Relaxed structures: RaPbTeO6

Films of RaPbTeO6 with (11-20) faces were cut to different thicknesses. Each has the bulk's composition, and bare surfaces. Indices refer to the conventional cell of the ordered crystal (P312). The in-plane lattice was held at the bulk's, and all atoms relaxed.

RaPbTeO6 (P312), relaxed in HSE06:
{"group": "P312", "cell": {"a": 5.491, "c": 5.909}, "sites": [["O", "6l", 0.3023, 0.0343, 0.6899], ["Pb", "1f", "2/3", "1/3", 0.5], ["Ra", "1c", "1/3", "2/3", 0], ["Te", "1b", 0, 0, 0.5]]}

RaPbTeO6 (P312), relaxed in PBEsol:
{"group": "P312", "cell": {"a": 5.522, "c": 5.852}, "sites": [["O", "6l", 0.3023, 0.033, 0.6957], ["Pb", "1f", "2/3", "1/3", 0.5], ["Ra", "1c", "1/3", "2/3", 0], ["Te", "1b", 0, 0, 0.5]]}

RaPbTeO6 (P312), relaxed in r2SCAN+rVV10:
{"group": "P312", "cell": {"a": 5.5, "c": 5.86}, "sites": [["O", "6l", 0.3019, 0.0338, 0.6937], ["Pb", "1f", "2/3", "1/3", 0.5], ["Ra", "1c", "1/3", "2/3", 0], ["Te", "1b", 0, 0, 0.5]]}

The (11-20) surface of RaPbTeO6 (P312), 5.5 Å film, relaxed in HSE06:
18
Lattice="5.9112 0 0 0 9.5116 0 0 0 18.1279" pbc="T T F"
O 4.519 2.845 6.351
O 3.893 6.675 6.998
Pb 3.583 1.523 7.422
O 2.197 9.456 7.81
Ra 5.643 4.728 7.869
O 4.73 9.222 7.86
Te 3.332 7.94 8.149
O 1.907 2.877 8.258
O 1.73 7.046 8.724
O 4.181 2.29 9.404
O 4.004 7.633 9.87
Te 2.579 3.185 9.979
O 1.181 4.466 10.268
O 3.714 4.701 10.318
Ra 0.269 9.484 10.259
Pb 2.329 6.279 10.706
O 2.018 1.92 11.13
O 1.392 7.601 11.777

The (11-20) surface of RaPbTeO6 (P312), 5.5 Å film, relaxed in PBEsol:
18
Lattice="5.8548 0 0 0 9.557 0 0 0 18.1279" pbc="T T F"
O 4.497 2.898 6.381
O 3.859 6.674 6.973
Pb 3.549 1.544 7.43
O 4.706 9.257 7.8
O 2.127 9.508 7.818
Ra 5.566 4.752 7.934
Te 3.288 7.967 8.114
O 1.863 2.891 8.277
O 1.66 7.073 8.699
O 4.195 2.294 9.429
O 3.992 7.669 9.851
Te 2.567 3.188 10.014
Ra 0.288 9.531 10.194
O 1.149 4.479 10.327
O 3.728 4.73 10.31
Pb 2.306 6.322 10.698
O 1.996 1.895 11.155
O 1.358 7.677 11.747

The (11-20) surface of RaPbTeO6 (P312), 5.5 Å film, relaxed in r2SCAN:
18
Lattice="5.9149 0 0 0 9.5513 0 0 0 18.1279" pbc="T T F"
O 4.527 2.88 6.361
O 3.855 6.678 6.986
Pb 3.574 1.534 7.409
O 4.718 9.24 7.805
O 2.161 9.505 7.837
Ra 5.64 4.768 7.92
Te 3.307 7.965 8.131
O 1.9 2.887 8.276
O 1.695 7.075 8.727
O 4.22 2.299 9.401
O 4.015 7.663 9.852
Te 2.608 3.19 9.997
Ra 0.275 9.543 10.208
O 1.197 4.465 10.323
O 3.754 4.73 10.291
Pb 2.341 6.309 10.719
O 2.06 1.902 11.142
O 1.388 7.656 11.767

The (11-20) surface of RaPbTeO6 (P312), 5.5 Å film, relaxed in r2SCAN+rVV10:
18
Lattice="5.8594 0 0 0 9.5276 0 0 0 18.1279" pbc="T T F"
O 4.49 2.883 6.354
O 3.788 6.649 6.98
Pb 3.546 1.531 7.404
O 4.678 9.209 7.79
O 2.123 9.488 7.844
Ra 5.593 4.768 7.926
Te 3.26 7.942 8.128
O 1.879 2.874 8.285
O 1.648 7.06 8.737
O 4.211 2.296 9.391
O 3.98 7.637 9.843
Te 2.6 3.178 10
Ra 0.266 0.004 10.202
O 1.181 4.445 10.338
O 3.736 4.724 10.284
Pb 2.313 6.295 10.724
O 2.071 1.885 11.148
O 1.369 7.646 11.774

The (11-20) surface of RaPbTeO6 (P312), 8.3 Å film, relaxed in PBEsol:
27
Lattice="5.8548 0 0 0 9.557 0 0 0 20.8888" pbc="T T F"
O 3.95 6.812 6.545
O 4.572 3.035 6.692
Pb 3.54 1.649 7.638
O 4.798 9.367 7.675
O 2.195 9.484 7.739
Te 3.457 8.005 7.815
Ra 0.025 4.893 7.853
O 1.968 6.97 8.6
O 2.08 3.034 8.69
O 4.424 7.427 9.394
O 4.165 1.803 9.741
O 4.182 4.562 10.001
Te 2.927 3.091 10.444
Pb 2.927 6.261 10.444
Ra 0 9.48 10.444
O 1.673 4.562 10.888
O 1.689 1.803 11.147
O 1.431 7.427 11.495
O 3.775 3.034 12.199
O 3.887 6.97 12.289
Ra 5.83 4.893 13.036
Te 2.398 8.005 13.074
O 1.057 9.367 13.214
O 3.66 9.484 13.15
Pb 2.315 1.649 13.251
O 1.283 3.035 14.197
O 1.904 6.812 14.343

The (11-20) surface of RaPbTeO6 (P312), 8.3 Å film, relaxed in r2SCAN:
27
Lattice="5.9149 0 0 0 9.5513 0 0 0 20.8888" pbc="T T F"
O 3.937 6.811 6.557
O 4.547 3.027 6.661
Pb 3.527 1.649 7.627
O 4.78 9.357 7.637
Ra 0.015 4.892 7.81
Te 3.455 8 7.824
O 2.198 9.472 7.788
O 1.991 6.952 8.606
O 2.086 3.026 8.713
O 4.416 7.447 9.393
O 4.177 1.811 9.715
O 4.191 4.553 9.966
Te 2.957 3.088 10.444
Pb 2.957 6.245 10.444
Ra 0 9.495 10.444
O 1.724 4.553 10.923
O 1.738 1.811 11.174
O 1.499 7.447 11.495
O 3.829 3.026 12.176
O 3.923 6.952 12.283
Ra 5.9 4.892 13.079
Te 2.46 8 13.064
O 3.717 9.472 13.101
Pb 2.388 1.649 13.261
O 1.135 9.357 13.251
O 1.368 3.027 14.228
O 1.978 6.811 14.332

The (11-20) surface of RaPbTeO6 (P312), 11.0 Å film, relaxed in HSE06:
36
Lattice="5.9112 0 0 0 9.5116 0 0 0 23.6496" pbc="T T F"
O 4.339 3.03 6.639
O 3.705 6.764 6.618
Pb 3.406 1.635 7.639
O 4.634 9.309 7.614
Ra 5.774 4.875 7.777
O 2.091 9.444 7.807
Te 3.323 7.962 7.899
O 1.859 2.891 8.768
O 1.864 7.015 8.761
O 4.346 7.428 9.407
O 4.08 1.841 9.677
O 3.948 4.577 9.738
Ra 0.184 9.456 10.152
Te 2.848 3.123 10.395
Pb 2.894 6.266 10.559
O 1.665 4.563 10.992
O 1.8 1.8 11.324
O 2.017 7.893 11.61
O 3.895 3.137 12.039
O 4.111 6.555 12.326
O 4.246 9.319 12.658
Pb 3.017 1.51 13.091
Te 3.063 7.879 13.254
Ra 5.727 4.7 13.497
O 1.963 9.333 13.912
O 1.831 6.596 13.973
O 1.565 2.672 14.242
O 4.048 2.26 14.888
O 4.052 7.647 14.881
Te 2.588 3.206 15.751
O 3.82 4.688 15.843
Ra 0.138 0.119 15.872
O 1.278 4.553 16.036
Pb 2.505 6.39 16.011
O 2.207 2.008 17.031
O 1.572 7.786 17.01

The (11-20) surface of RaPbTeO6 (P312), 11.0 Å film, relaxed in r2SCAN+rVV10:
36
Lattice="5.8594 0 0 0 9.5276 0 0 0 23.6496" pbc="T T F"
O 3.595 6.757 6.604
O 4.292 3.076 6.7
Pb 3.338 1.644 7.645
O 4.574 9.321 7.597
Ra 5.744 4.933 7.836
O 2.009 9.465 7.812
Te 3.252 7.973 7.888
O 1.741 2.868 8.785
O 1.779 7.051 8.789
O 4.316 7.392 9.368
O 3.968 1.792 9.726
O 3.861 4.555 9.715
Ra 0.162 9.452 10.158
Te 2.747 3.122 10.406
Pb 2.856 6.271 10.564
O 1.56 4.587 10.984
O 1.691 1.824 11.374
O 2.044 7.956 11.604
O 3.815 3.192 12.046
O 4.169 6.588 12.275
O 4.299 9.351 12.665
Pb 3.003 1.508 13.086
Te 3.112 7.886 13.244
Ra 5.697 4.688 13.492
O 1.891 6.556 13.923
O 1.998 9.318 13.934
O 1.543 2.629 14.282
O 4.08 2.287 14.861
O 4.119 7.632 14.864
Ra 0.115 0.169 15.813
Te 2.607 3.21 15.761
O 3.851 4.701 15.838
Pb 2.522 6.408 16.004
O 1.286 4.558 16.053
O 2.264 1.993 17.046
O 1.568 7.839 16.95
